Relaxed point defects in ZnSbAlTe (Pmn21)

Each is one defect in a periodic cell, named by the atoms that it adds and removes. Nearby atoms may have rearranged, and its site needn't be the most stable one. Unless it was free, the lattice is the bulk crystal's, which may come from another functional.

One interstitial Sb atom (Al12Sb13Te12Zn12, charge +3), relaxed in r2SCAN:
49
Lattice="0 8.6944 -6.141 0 8.6944 6.141 13.0482 0 0" pbc="T T T"
Te 6.45 9.716 -4.558
Te 10.943 9.707 -4.574
Te 2.184 9.694 -4.541
Al 2.18 11.943 -3.127
Zn 2.171 7.517 -2.996
Zn 6.463 7.477 -3.036
Zn 10.928 7.48 -3.046
Al 11.054 11.941 -2.938
Al 6.339 11.955 -2.921
Sb 0.041 3.175 -1.569
Sb 4.311 3.176 -1.574
Sb 8.7 3.261 -1.622
Te 8.698 7.756 -1.602
Te 4.35 7.611 -1.462
Te 13.039 7.603 -1.46
Sb 8.702 11.924 -1.497
Sb 0.125 11.893 -1.449
Sb 4.222 11.899 -1.434
Al 8.708 5.61 -0.181
Zn 8.711 0.979 -0.111
Al 0.062 5.334 -0.073
Al 4.286 5.337 -0.078
Zn 0.082 1.105 -0.024
Zn 4.276 1.113 -0.023
Al 0.034 14.095 0.027
Al 4.316 14.106 0.035
Al 8.7 14.123 0.045
Zn 0.033 9.775 0.066
Zn 4.33 9.776 0.072
Zn 8.699 9.806 0.079
Sb 8.679 3.324 1.504
Sb 2.172 5.437 1.536
Sb 6.484 5.481 1.503
Sb 10.918 5.468 1.514
Sb 6.512 14.124 1.522
Sb 10.889 14.12 1.52
Te 2.179 9.683 1.607
Te 6.53 9.726 1.577
Te 10.877 9.732 1.568
Sb 2.173 14.163 1.566
Al 2.175 11.946 3.009
Zn 2.181 7.501 3.114
Zn 6.509 7.567 3.129
Zn 10.91 7.57 3.117
Al 6.451 11.953 3.05
Al 10.953 11.952 3.05
Te 8.711 7.548 4.59
Te 0.01 7.582 4.65
Te 4.355 7.587 4.65

One interstitial Sb atom (Al12Sb13Te12Zn12, charge -1), loosely relaxed in r2SCAN:
49
Lattice="0 8.6944 -6.141 0 8.6944 6.141 13.0482 0 0" pbc="T T T"
Te 2.103 9.72 -4.563
Te 6.456 9.726 -4.556
Te 10.813 9.712 -4.563
Al 2.153 12.018 -3.187
Al 6.458 12.023 -3.182
Al 10.824 11.989 -3.157
Zn 2.146 7.455 -3.134
Zn 6.473 7.457 -3.134
Zn 10.83 7.455 -3.127
Sb 8.619 11.968 -1.677
Sb 13.039 11.979 -1.696
Te 8.631 7.549 -1.595
Te 13.035 7.541 -1.597
Te 4.32 7.608 -1.576
Sb 4.314 11.938 -1.644
Sb 4.254 3.222 -1.493
Sb 12.969 3.279 -1.466
Sb 8.598 3.313 -1.407
Zn 0.375 9.822 -0.365
Zn 8.626 9.817 -0.287
Zn 4.474 9.843 -0.14
Zn 8.624 1.145 0.034
Zn 12.984 1.133 0.009
Al 4.295 5.438 -0.037
Al 4.287 14.027 -0.016
Al 12.987 14.02 0.012
Zn 4.277 1.141 0.058
Al 13.01 5.438 0.053
Al 8.597 5.469 0.079
Al 8.603 13.962 0.078
Sb 2.157 5.538 1.512
Sb 10.813 5.521 1.538
Sb 6.414 5.559 1.541
Te 2.487 9.729 1.534
Sb 2.125 14.039 1.505
Sb 6.422 14.013 1.547
Sb 10.812 14.008 1.537
Te 6.415 9.726 1.608
Te 12.368 9.812 1.912
Sb 9.63 9.695 2.017
Zn 2.102 7.577 3.125
Al 2.092 11.899 3.085
Al 10.753 11.873 3.123
Zn 10.669 7.538 3.168
Zn 6.426 7.558 3.203
Al 6.441 11.911 3.156
Te 4.251 7.607 4.735
Te 12.962 7.561 4.716
Te 8.541 7.509 4.846

One interstitial Sb atom (Al12Sb13Te12Zn12, charge -3), relaxed in r2SCAN:
49
Lattice="0 8.6944 -6.141 0 8.6944 6.141 13.0482 0 0" pbc="T T T"
Te 6.414 9.834 -4.718
Te 10.824 9.603 -4.608
Te 2.108 9.666 -4.612
Zn 6.28 7.498 -3.443
Al 2.162 11.94 -3.208
Al 6.555 12.04 -3.2
Zn 2.079 7.394 -3.097
Zn 10.699 7.462 -3.074
Al 10.92 11.582 -2.886
Te 8.337 7.654 -1.911
Sb 4.083 3.257 -1.721
Sb 4.363 11.872 -1.706
Te 4.317 7.591 -1.625
Sb 0.12 11.841 -1.552
Te 12.991 7.547 -1.546
Sb 8.636 11.852 -1.546
Sb 8.649 3.499 -1.43
Sb 13.015 3.553 -1.209
Zn 4.234 1.267 -0.084
Al 4.326 5.375 -0.107
Zn 0.353 9.726 -0.116
Zn 8.602 9.732 -0.071
Zn 4.593 9.806 -0.112
Al 4.234 13.957 -0.083
Al 12.993 14.076 -0.076
Zn 12.974 1.231 -0.025
Zn 8.665 1.289 -0.039
Al 8.626 14.047 -0.033
Al 8.904 5.908 0.174
Al 12.907 5.63 0.371
Sb 10.346 8.158 0.845
Sb 6.532 5.516 1.415
Sb 6.398 13.987 1.394
Te 2.537 9.587 1.469
Sb 2.085 14.012 1.468
Sb 10.813 14.133 1.458
Sb 2.233 5.511 1.553
Te 6.558 9.771 1.654
Sb 10.829 5.01 1.867
Te 12.342 10.417 2.15
Al 1.642 11.77 2.89
Zn 2.207 7.536 3.148
Zn 6.447 7.513 3.083
Zn 10.713 7.264 3.208
Al 6.448 11.995 3.159
Al 10.887 12.219 3.278
Te 12.994 7.627 4.629
Te 4.323 7.595 4.734
Te 8.576 7.631 4.739

One interstitial Sb atom (Al12Sb13Te12Zn12, charge +2, atomic moments summing to 0.5 μB), relaxed in r2SCAN:
49
Lattice="0 8.6944 -6.141 0 8.6944 6.141 13.0482 0 0" pbc="T T T"
Te 6.488 9.752 -4.563
Te 11.087 9.543 -4.55
Te 2.219 9.705 -4.528
Zn 6.501 7.521 -3.055
Al 2.19 11.946 -3.094
Zn 10.969 7.391 -3.009
Zn 2.171 7.509 -3.017
Al 11.028 11.839 -3.014
Al 6.37 12.06 -3.019
Sb 0.03 3.148 -1.553
Sb 8.696 3.283 -1.606
Te 8.72 7.738 -1.591
Sb 4.309 3.225 -1.549
Te 4.349 7.651 -1.501
Sb 0.088 11.866 -1.478
Sb 4.275 11.921 -1.462
Sb 8.694 11.94 -1.53
Te 0.021 7.57 -1.433
Zn 8.84 0.97 -0.05
Al 4.244 5.418 -0.069
Al 8.576 5.613 -0.088
Zn 0.135 1.054 -0.021
Zn 4.315 1.156 0.007
Al 0.025 5.309 -0.045
Zn 8.696 9.833 0.042
Al 0.02 14.061 0.009
Al 4.32 14.111 0.029
Al 8.7 14.114 0.03
Zn 0.022 9.772 0.07
Zn 4.334 9.808 0.056
Sb 8.765 3.283 1.453
Sb 2.14 5.426 1.54
Sb 10.883 5.459 1.507
Sb 6.365 5.583 1.51
Sb 6.517 14.146 1.523
Sb 10.886 14.069 1.517
Te 2.183 9.692 1.607
Te 10.862 9.698 1.578
Te 6.528 9.775 1.574
Sb 2.162 14.145 1.551
Al 2.171 11.948 3.03
Zn 2.178 7.494 3.104
Zn 10.869 7.53 3.138
Zn 6.439 7.622 3.119
Al 10.938 11.917 3.059
Al 6.448 11.984 3.064
Te 0.003 7.553 4.633
Te 8.667 7.566 4.598
Te 4.321 7.632 4.684

One interstitial Sb atom (Al12Sb13Te12Zn12, charge -2, atomic moments summing to 0.4 μB), loosely relaxed in r2SCAN:
49
Lattice="0 8.6944 -6.141 0 8.6944 6.141 13.0482 0 0" pbc="T T T"
Te 2.123 9.679 -4.602
Te 6.455 9.715 -4.619
Te 10.798 9.653 -4.599
Zn 2.217 7.372 -3.206
Zn 6.461 7.414 -3.221
Al 6.479 11.964 -3.17
Zn 10.799 7.51 -3.061
Al 10.835 11.816 -3.092
Al 2.106 11.926 -3.135
Sb 4.148 3.182 -1.673
Te 0.079 7.502 -1.69
Sb 4.316 11.827 -1.655
Te 4.343 7.526 -1.61
Te 8.549 7.553 -1.614
Sb 8.62 11.896 -1.622
Sb 13.009 11.863 -1.582
Sb 8.591 3.21 -1.543
Sb 0.048 3.555 -1.128
Al 4.255 5.333 -0.093
Zn 0.06 9.689 -0.141
Zn 4.468 9.736 -0.094
Al 4.265 13.964 -0.092
Al 8.621 14.039 -0.053
Al 12.961 14.068 -0.057
Zn 8.634 1.112 -0.005
Zn 4.287 1.182 -0.023
Zn 12.973 1.206 -0.005
Al 8.648 5.397 -0.021
Zn 8.635 9.884 -0.004
Al 13.013 5.703 0.293
Sb 10.718 8.77 0.872
Sb 6.436 5.431 1.441
Te 2.359 9.567 1.407
Sb 2.107 13.986 1.424
Sb 6.424 14.012 1.417
Sb 10.773 14.191 1.471
Sb 10.745 5.296 1.618
Sb 2.225 5.504 1.63
Te 6.514 9.702 1.576
Te 12.324 10.598 2.364
Al 1.813 11.81 2.97
Zn 10.734 7.439 3.089
Zn 6.445 7.475 3.054
Al 6.411 11.925 3.054
Zn 2.189 7.579 3.165
Al 10.907 12.406 3.423
Te 8.591 7.59 4.65
Te 12.973 7.63 4.633
Te 4.342 7.589 4.706

One interstitial Al atom (Al13Sb12Te12Zn12, charge +3), relaxed in r2SCAN:
49
Lattice="0 8.6944 -6.141 0 8.6944 6.141 13.0482 0 0" pbc="T T T"
Te 2.164 9.75 -4.559
Te 6.49 9.747 -4.557
Te 10.85 9.749 -4.564
Zn 2.181 7.538 -3.057
Al 2.184 11.977 -3.09
Al 6.478 11.978 -3.091
Zn 6.489 7.544 -3.046
Al 10.856 11.99 -2.96
Zn 10.869 7.325 -2.896
Sb 0.014 3.268 -1.587
Sb 8.651 3.264 -1.582
Sb 0.026 11.933 -1.551
Sb 8.637 11.937 -1.552
Sb 4.33 3.211 -1.48
Te 0.009 7.676 -1.495
Te 4.332 7.655 -1.5
Te 8.673 7.678 -1.499
Sb 4.331 11.92 -1.547
Zn 0.074 1.095 0.001
Zn 4.327 1.089 0.032
Zn 8.58 1.094 0.002
Al 10.859 3.23 -0.015
Al 4.335 5.443 -0.036
Al 0.06 5.49 -0.01
Al 8.606 5.491 -0.012
Zn 4.328 9.846 0.011
Zn -0.001 9.876 0.038
Zn 8.662 9.879 0.033
Al 0.007 14.087 -0.011
Al 4.331 14.081 -0.014
Al 8.65 14.089 -0.009
Sb 2.192 5.453 1.53
Sb 6.477 5.456 1.53
Sb 10.856 5.478 1.521
Sb 2.155 14.163 1.526
Sb 6.504 14.17 1.533
Sb 10.855 14.167 1.467
Te 2.158 9.726 1.576
Te 6.501 9.729 1.573
Te 10.855 9.724 1.558
Al 2.311 11.96 2.963
Al 6.353 11.961 2.965
Al 10.855 11.985 2.965
Zn 2.188 7.531 3.084
Zn 6.459 7.533 3.085
Zn 10.854 7.678 3.222
Te 0.009 7.616 4.636
Te 8.645 7.614 4.633
Te 4.324 7.613 4.659

Te in place of one Al atom (Al11Sb12Te13Zn12, charge +1), relaxed in r2SCAN:
48
Lattice="0 8.6944 -6.141 0 8.6944 6.141 13.0482 0 0" pbc="T T T"
Te 6.523 9.736 -4.574
Te 2.247 9.75 -4.633
Te 10.797 9.76 -4.638
Zn 6.523 7.526 -3.059
Zn 2.217 7.566 -3.096
Zn 10.812 7.574 -3.108
Al 6.526 11.957 -3.094
Al 2.194 11.85 -3.007
Al 10.865 11.862 -3.014
Te 13.033 8.091 -1.832
Sb -0.001 3.02 -1.602
Sb 4.373 3.237 -1.595
Sb 8.668 3.235 -1.598
Te 4.346 7.633 -1.497
Te 8.696 7.635 -1.496
Sb 4.38 11.901 -1.527
Sb 8.678 11.903 -1.534
Sb 0.005 11.993 -1.534
Al 4.392 5.395 -0.07
Al 8.658 5.392 -0.074
Zn 4.405 1.164 -0.037
Zn 8.636 1.162 -0.044
Te 0.012 5.433 -0.007
Zn 4.37 9.823 0.042
Zn 8.686 9.828 0.038
Zn 13.046 9.934 0.038
Al -0.001 14.137 -0.001
Al 4.341 14.095 -0.026
Al 8.704 14.088 -0.022
Zn -0.001 1.054 0.113
Sb 6.525 5.446 1.52
Sb 2.174 14.167 1.511
Sb 6.521 14.172 1.482
Sb 10.871 14.168 1.511
Te 2.165 9.747 1.573
Te 6.529 9.731 1.59
Te 10.882 9.75 1.578
Sb 2.362 5.369 1.686
Sb 10.696 5.381 1.67
Al 2.207 11.995 3.034
Al 6.52 12.002 2.994
Al 10.838 12 3.038
Zn 6.525 7.521 3.086
Zn 2.174 7.575 3.103
Zn 10.874 7.574 3.104
Te 0 7.63 4.634
Te 4.352 7.626 4.631
Te 8.696 7.616 4.635

Te in place of one Al atom (Al11Sb12Te13Zn12, charge +2, atomic moments summing to 0.6 μB), relaxed in r2SCAN:
48
Lattice="0 8.6944 -6.141 0 8.6944 6.141 13.0482 0 0" pbc="T T T"
Te 2.22 9.743 -4.61
Te 6.522 9.733 -4.579
Te 10.822 9.743 -4.615
Zn 6.525 7.532 -3.069
Zn 2.237 7.554 -3.089
Zn 10.81 7.556 -3.091
Al 6.525 11.953 -3.102
Al 2.191 11.87 -3.031
Al 10.858 11.867 -3.032
Te 13.046 7.999 -1.718
Sb 13.046 3.009 -1.626
Sb 4.377 3.214 -1.578
Sb 8.666 3.214 -1.579
Sb 0 11.971 -1.56
Te 4.357 7.65 -1.499
Te 8.692 7.651 -1.498
Sb 4.373 11.929 -1.546
Sb 8.677 11.927 -1.545
Al 4.419 5.4 -0.105
Al 8.631 5.399 -0.105
Zn 4.393 1.137 -0.02
Zn 8.647 1.135 -0.024
Te 0.005 5.379 0
Zn 4.366 9.848 0.021
Zn 8.689 9.847 0.025
Al -0.001 14.114 0.004
Al 4.349 14.103 -0.019
Al 8.696 14.1 -0.018
Zn 13.047 1.046 0.111
Zn 0 9.945 0.078
Sb 6.524 5.45 1.532
Sb 2.173 14.168 1.51
Sb 6.522 14.168 1.494
Sb 10.872 14.168 1.51
Te 6.525 9.745 1.564
Te 2.175 9.76 1.577
Te 10.877 9.758 1.579
Sb 2.373 5.41 1.653
Sb 10.68 5.408 1.65
Al 2.234 12.006 3.032
Al 6.521 11.992 2.999
Al 10.81 12.006 3.033
Zn 6.523 7.545 3.07
Zn 2.175 7.6 3.114
Zn 10.873 7.596 3.115
Te 0 7.619 4.628
Te 4.359 7.621 4.626
Te 8.689 7.615 4.625

Sb in place of one Zn atom (Al12Sb13Te12Zn11, charge +3), relaxed in r2SCAN:
48
Lattice="0 8.6944 -6.141 0 8.6944 6.141 13.0482 0 0" pbc="T T T"
Te 6.52 9.74 -4.549
Te 2.281 9.76 -4.488
Te 10.756 9.751 -4.478
Zn 6.525 7.517 -3.07
Al 6.522 12.001 -3.127
Zn 2.18 7.442 -2.976
Zn 10.865 7.439 -2.977
Al 2.181 12.081 -3.033
Al 10.859 12.076 -3.036
Sb 0.005 3.449 -1.709
Sb 4.377 11.904 -1.565
Sb 8.666 11.905 -1.564
Sb 13.044 11.926 -1.559
Sb 4.384 3.248 -1.547
Sb 8.671 3.246 -1.545
Te -0.001 7.653 -1.495
Te 4.365 7.65 -1.511
Te 8.68 7.65 -1.505
Zn 4.446 1.141 -0.063
Zn 8.598 1.14 -0.06
Sb 13.043 1.15 -0.013
Al 4.378 5.43 -0.04
Al 8.67 5.427 -0.038
Zn 4.377 9.837 0.016
Zn 8.665 9.84 0.017
Zn 0 9.855 0.034
Al 4.368 14.073 -0.03
Al 8.67 14.076 -0.033
Al 0.002 5.506 0.077
Al 13.045 14.018 0.07
Sb 2.209 5.478 1.503
Sb 6.523 5.479 1.502
Sb 10.841 5.475 1.502
Te 2.182 9.741 1.548
Te 10.865 9.745 1.546
Sb 2.192 14.147 1.521
Sb 6.519 14.142 1.507
Sb 10.843 14.15 1.513
Te 6.521 9.738 1.576
Zn 2.301 7.569 3.043
Zn 10.744 7.57 3.038
Al 2.298 11.941 3.004
Al 10.76 11.947 3.005
Al 6.528 11.971 3.024
Zn 6.523 7.54 3.071
Te 13.046 7.497 4.535
Te 4.368 7.616 4.655
Te 8.68 7.616 4.653

Zn in place of one Te atom (Al12Sb12Te11Zn13, charge +2), relaxed in r2SCAN:
48
Lattice="0 8.6944 -6.141 0 8.6944 6.141 13.0482 0 0" pbc="T T T"
Te 2.188 9.725 -4.57
Te 6.51 9.748 -4.568
Te 10.837 9.731 -4.542
Zn 6.524 7.537 -3.062
Al 2.198 11.958 -3.068
Al 6.52 11.982 -3.108
Al 10.849 11.975 -3.054
Zn 2.185 7.545 -3.006
Zn 10.869 7.534 -2.998
Sb 4.381 3.244 -1.571
Sb 0.006 3.251 -1.613
Sb -0.001 11.902 -1.576
Sb 4.367 11.911 -1.561
Sb 8.673 11.909 -1.558
Sb 8.684 3.254 -1.545
Te 0.003 7.631 -1.492
Te 4.361 7.639 -1.491
Te 8.692 7.637 -1.487
Zn 4.358 1.187 0.009
Zn 8.667 1.194 0.031
Al 0.007 5.416 -0.035
Al 4.379 5.404 -0.036
Al 8.69 5.421 -0.011
Zn 0.002 9.816 0.012
Zn 4.38 9.842 0.011
Zn 8.676 9.836 0.016
Al 4.363 14.071 -0.037
Al 8.667 14.074 -0.037
Zn 13.032 1.409 0.191
Al 13.038 13.868 0.153
Sb 2.177 5.392 1.481
Sb 10.898 5.414 1.506
Sb 6.528 5.467 1.52
Sb 2.206 14.196 1.522
Sb 6.518 14.161 1.507
Sb 10.818 14.183 1.527
Te 2.173 9.785 1.554
Te 6.531 9.752 1.584
Te 10.89 9.775 1.573
Zn 2.626 7.536 2.782
Zn 10.568 7.543 2.887
Al 6.537 11.991 3.033
Zn 6.528 7.546 3.072
Al 2.214 11.992 3.059
Al 10.846 11.988 3.071
Te 4.381 7.641 4.682
Te 8.692 7.648 4.685
Zn 12.522 7.669 5.134

Zn in place of one Te atom (Al12Sb12Te11Zn13, charge -2), relaxed in r2SCAN:
48
Lattice="0 8.6944 -6.141 0 8.6944 6.141 13.0482 0 0" pbc="T T T"
Te 10.921 9.747 -4.674
Te 2.095 9.752 -4.681
Te 6.518 9.767 -4.543
Zn 2.141 7.529 -3.163
Zn 10.908 7.522 -3.159
Al 2.152 11.942 -3.153
Al 10.9 11.939 -3.148
Al 6.529 11.99 -3.054
Zn 6.523 7.52 -3.038
Sb 4.306 3.252 -1.573
Sb 8.731 3.255 -1.55
Sb 13.041 3.412 -1.59
Sb 0.002 11.77 -1.587
Sb 4.323 11.931 -1.573
Sb 8.732 11.932 -1.564
Te 0 7.645 -1.508
Te 4.309 7.631 -1.515
Te 8.742 7.626 -1.512
Zn 13.006 1.078 -0.501
Al 13.01 14.142 -0.437
Zn 4.324 1.176 0.03
Zn 8.698 1.164 0.032
Al 4.3 5.405 0.001
Al 8.769 5.414 0.023
Zn 4.281 9.862 0.029
Zn 8.778 9.853 0.031
Al 4.335 14.098 -0.003
Al 8.688 14.092 0.014
Al 0.004 5.481 0.052
Zn 13.046 9.793 0.105
Sb 10.949 14.14 1.391
Sb 2.068 14.162 1.367
Sb 6.53 5.439 1.481
Te 6.531 9.765 1.547
Sb 6.506 14.116 1.543
Sb 2.178 5.552 1.61
Sb 10.897 5.558 1.636
Te 2.178 9.698 1.664
Te 10.88 9.677 1.688
Zn 6.531 7.53 3.018
Al 2.143 12.038 2.978
Al 10.885 12.021 2.996
Al 6.523 11.969 3.102
Zn 2.152 7.492 3.527
Zn 10.955 7.484 3.612
Zn 0.064 7.628 4.635
Te 4.499 7.638 4.695
Te 8.57 7.629 4.7

Zn in place of one Te atom (Al12Sb12Te11Zn13, charge -4), relaxed in r2SCAN:
48
Lattice="0 8.6944 -6.141 0 8.6944 6.141 13.0482 0 0" pbc="T T T"
Te 6.52 9.749 -4.532
Te 2.199 9.787 -4.51
Te 10.856 9.798 -4.513
Zn 2.166 7.508 -3.103
Zn 10.887 7.519 -3.101
Al 2.158 12.033 -3.093
Al 6.53 12.03 -3.099
Al 10.903 12.042 -3.095
Zn 6.524 7.517 -3.017
Sb 4.347 3.178 -1.585
Sb 8.683 3.186 -1.586
Sb 4.359 12.009 -1.571
Sb 8.7 12.021 -1.571
Sb 13.035 3.125 -1.526
Te 4.341 7.62 -1.486
Te 8.709 7.63 -1.489
Te 0.003 7.66 -1.5
Sb 0.007 12.01 -1.527
Al 0.013 14.426 -0.245
Al 13.042 5.349 -0.116
Zn 0.007 0.863 -0.039
Zn 4.329 1.099 0.023
Zn 8.719 1.12 0.037
Al 4.321 5.347 -0.037
Al 8.721 5.356 -0.041
Zn 4.305 9.911 -0.017
Zn 8.738 9.92 -0.019
Zn 13.046 9.91 -0.017
Al 4.318 14.146 0.034
Al 8.741 14.166 0.026
Sb 2.164 5.482 1.464
Sb 6.522 5.481 1.475
Sb 10.876 5.497 1.465
Te 2.192 9.715 1.54
Te 6.523 9.71 1.536
Te 10.851 9.731 1.536
Sb 2.11 14.098 1.51
Sb 6.532 14.147 1.527
Sb 10.949 14.115 1.505
Al 2.135 11.933 3.036
Al 6.516 11.932 3.025
Al 10.893 11.949 3.033
Zn 6.525 7.501 3.199
Zn 1.796 7.451 3.259
Zn 11.248 7.47 3.253
Te 4.305 7.611 4.621
Te 8.745 7.643 4.623
Zn 13.044 7.755 4.685

Zn in place of one Te atom (Al12Sb12Te11Zn13, charge -1, atomic moments summing to 0.5 μB), loosely relaxed in r2SCAN:
48
Lattice="0 8.6944 -6.141 0 8.6944 6.141 13.0482 0 0" pbc="T T T"
Te 2.022 9.669 -4.745
Te 10.851 9.794 -4.603
Te 6.488 9.762 -4.547
Al 2.151 11.849 -3.193
Zn 2.174 7.527 -3.146
Zn 10.918 7.533 -3.13
Al 6.509 11.987 -3.064
Al 10.907 12.014 -3.095
Zn 6.529 7.522 -3.048
Sb 4.345 3.215 -1.552
Sb 13.027 3.362 -1.595
Sb 0.036 11.789 -1.584
Sb 4.307 11.878 -1.577
Sb 8.712 11.964 -1.573
Sb 8.76 3.314 -1.535
Te 0.023 7.625 -1.512
Te 4.329 7.629 -1.509
Te 8.743 7.648 -1.508
Zn 12.668 1.051 -0.49
Al 0.176 14.094 -0.313
Zn 4.293 1.132 0.042
Zn 8.66 1.221 0.047
Al 4.341 5.396 -0.023
Al 13.045 5.456 0.04
Zn 8.717 9.88 0.002
Al 4.385 14.044 -0.005
Al 8.737 14.132 -0.015
Al 8.781 5.468 0.063
Zn 0.042 9.783 0.071
Zn 4.284 9.83 0.068
Sb 11.012 14.219 1.345
Sb 6.531 5.456 1.501
Sb 2.188 14.098 1.471
Sb 6.562 14.124 1.527
Sb 2.189 5.438 1.551
Te 6.531 9.766 1.576
Te 10.872 9.809 1.599
Sb 10.939 5.634 1.685
Te 2.155 9.625 1.702
Al 2.172 11.948 3.035
Al 10.892 12.115 2.975
Zn 6.511 7.536 3.059
Al 6.553 11.988 3.104
Zn 2.125 7.296 3.44
Zn 10.896 7.798 3.408
Zn 13.038 7.553 4.64
Te 4.427 7.593 4.699
Te 8.601 7.695 4.693

Zn in place of one Te atom (Al12Sb12Te11Zn13, charge -3, atomic moments summing to 0.5 μB), loosely relaxed in r2SCAN:
48
Lattice="0 8.6944 -6.141 0 8.6944 6.141 13.0482 0 0" pbc="T T T"
Te 6.516 9.753 -4.563
Te 2.16 9.727 -4.548
Te 10.807 9.841 -4.46
Zn 2.182 7.507 -3.063
Zn 10.893 7.537 -3.083
Al 2.171 11.958 -3.114
Al 6.511 12.012 -3.094
Zn 6.528 7.533 -3.045
Al 10.897 12.093 -3.049
Sb 4.361 3.172 -1.573
Sb 8.713 3.228 -1.59
Sb 4.344 11.955 -1.55
Sb 8.681 12.032 -1.561
Sb 13.016 3.1 -1.529
Te 0.012 7.647 -1.49
Te 4.362 7.626 -1.48
Te 8.703 7.636 -1.491
Sb 0.04 12.031 -1.532
Al 0.209 14.413 -0.199
Al 13.025 5.328 -0.112
Zn 12.904 0.879 0.033
Zn 4.315 1.071 0.011
Zn 8.719 1.139 0.006
Al 4.348 5.358 -0.045
Al 8.717 5.382 -0.018
Zn 0.038 9.921 -0.027
Zn 4.278 9.874 0.043
Zn 8.673 9.914 -0.039
Al 4.363 14.116 0.026
Al 8.78 14.196 0.005
Sb 2.162 5.389 1.429
Sb 11.019 14.191 1.45
Sb 6.517 5.479 1.498
Sb 10.886 5.53 1.487
Te 10.839 9.831 1.462
Sb 6.574 14.159 1.513
Te 2.147 9.636 1.609
Te 6.512 9.721 1.564
Sb 2.203 14.075 1.575
Zn 11.289 7.677 3.043
Al 6.535 11.958 3.031
Al 10.908 12.022 3.001
Al 2.14 11.879 3.066
Zn 6.516 7.512 3.205
Zn 1.664 7.214 3.257
Te 4.257 7.576 4.613
Te 8.784 7.668 4.587
Zn 12.933 7.765 4.722

Zn in place of one Te atom (Al12Sb12Te11Zn13, charge +3, atomic moments summing to 0.4 μB), relaxed in r2SCAN:
48
Lattice="0 8.6944 -6.141 0 8.6944 6.141 13.0482 0 0" pbc="T T T"
Te 2.204 9.724 -4.559
Te 10.84 9.731 -4.553
Te 6.525 9.769 -4.558
Al 6.517 11.987 -3.09
Zn 2.185 7.519 -3.021
Zn 10.867 7.53 -3.012
Zn 6.524 7.573 -3.024
Al 2.229 11.905 -3.038
Al 10.802 11.915 -3.033
Sb 0.001 3.292 -1.606
Sb 13.04 11.829 -1.574
Sb 4.355 3.302 -1.518
Sb 8.709 3.314 -1.522
Te 0.006 7.689 -1.501
Te 4.344 7.685 -1.469
Te 8.707 7.687 -1.467
Sb 4.379 11.952 -1.524
Sb 8.653 11.958 -1.52
Al -0.001 5.464 -0.084
Zn 4.373 1.222 0.033
Zn 8.677 1.24 0.032
Al 4.422 5.484 -0.005
Al 8.625 5.489 -0.007
Zn 4.377 9.882 0.046
Zn 8.665 9.886 0.042
Al 13.045 13.979 0.02
Al 4.381 14.116 -0.008
Al 8.665 14.128 -0.011
Zn 0.014 9.777 0.127
Zn 13.045 1.618 0.332
Sb 2.129 5.396 1.53
Sb 10.923 5.406 1.538
Sb 2.185 14.202 1.476
Sb 6.523 14.209 1.541
Sb 10.858 14.217 1.475
Sb 6.525 5.515 1.593
Te 2.182 9.801 1.612
Te 6.526 9.806 1.624
Te 10.874 9.804 1.597
Zn 2.502 7.566 2.922
Zn 10.543 7.582 2.917
Zn 6.526 7.614 3.115
Al 2.21 12.051 3.071
Al 6.527 12.054 3.073
Al 10.851 12.054 3.055
Zn 13.041 5.967 3.51
Te 4.373 7.677 4.701
Te 8.681 7.692 4.701

Zn in place of one Sb atom (Al12Sb11Te12Zn13, charge +3), relaxed in r2SCAN:
48
Lattice="0 8.6944 -6.141 0 8.6944 6.141 13.0482 0 0" pbc="T T T"
Te 2.158 9.743 -4.543
Te 6.523 9.717 -4.546
Te 10.882 9.736 -4.543
Al 2.476 11.999 -3.266
Al 10.57 11.992 -3.265
Zn 2.205 7.498 -3.065
Zn 10.835 7.495 -3.059
Al 6.527 11.95 -3.108
Zn 6.52 7.502 -3.041
Zn 13.025 13.255 -2.535
Sb 0.001 3.211 -1.593
Sb 4.346 3.215 -1.557
Sb 8.703 3.208 -1.559
Te 13.045 7.606 -1.553
Te 4.338 7.587 -1.497
Te 8.703 7.584 -1.493
Sb 4.384 11.919 -1.495
Sb 8.668 11.921 -1.494
Al 13.046 5.371 -0.089
Zn 8.675 1.147 0.021
Zn 4.377 1.153 0.019
Al 4.402 5.365 -0.026
Al 8.631 5.362 -0.032
Zn 4.392 9.775 -0.015
Zn 8.66 9.776 -0.017
Al 4.383 14.122 -0.016
Al 8.664 14.124 -0.014
Al 0.002 14.214 -0.005
Zn 13.045 1.236 0.068
Zn 0.001 9.269 0.43
Sb 2.133 5.539 1.51
Sb 10.906 5.524 1.505
Sb 2.186 14.12 1.464
Sb 6.523 14.139 1.531
Sb 10.864 14.119 1.465
Sb 6.522 5.46 1.562
Te 6.525 9.743 1.566
Te 2.243 9.758 1.582
Te 10.809 9.754 1.584
Zn 6.532 7.567 3.086
Al 2.182 11.997 3.059
Al 6.523 11.97 3.053
Al 10.869 11.995 3.058
Zn 2.232 7.584 3.155
Zn 10.834 7.575 3.15
Te 0.009 7.71 4.641
Te 4.382 7.64 4.663
Te 8.682 7.638 4.662
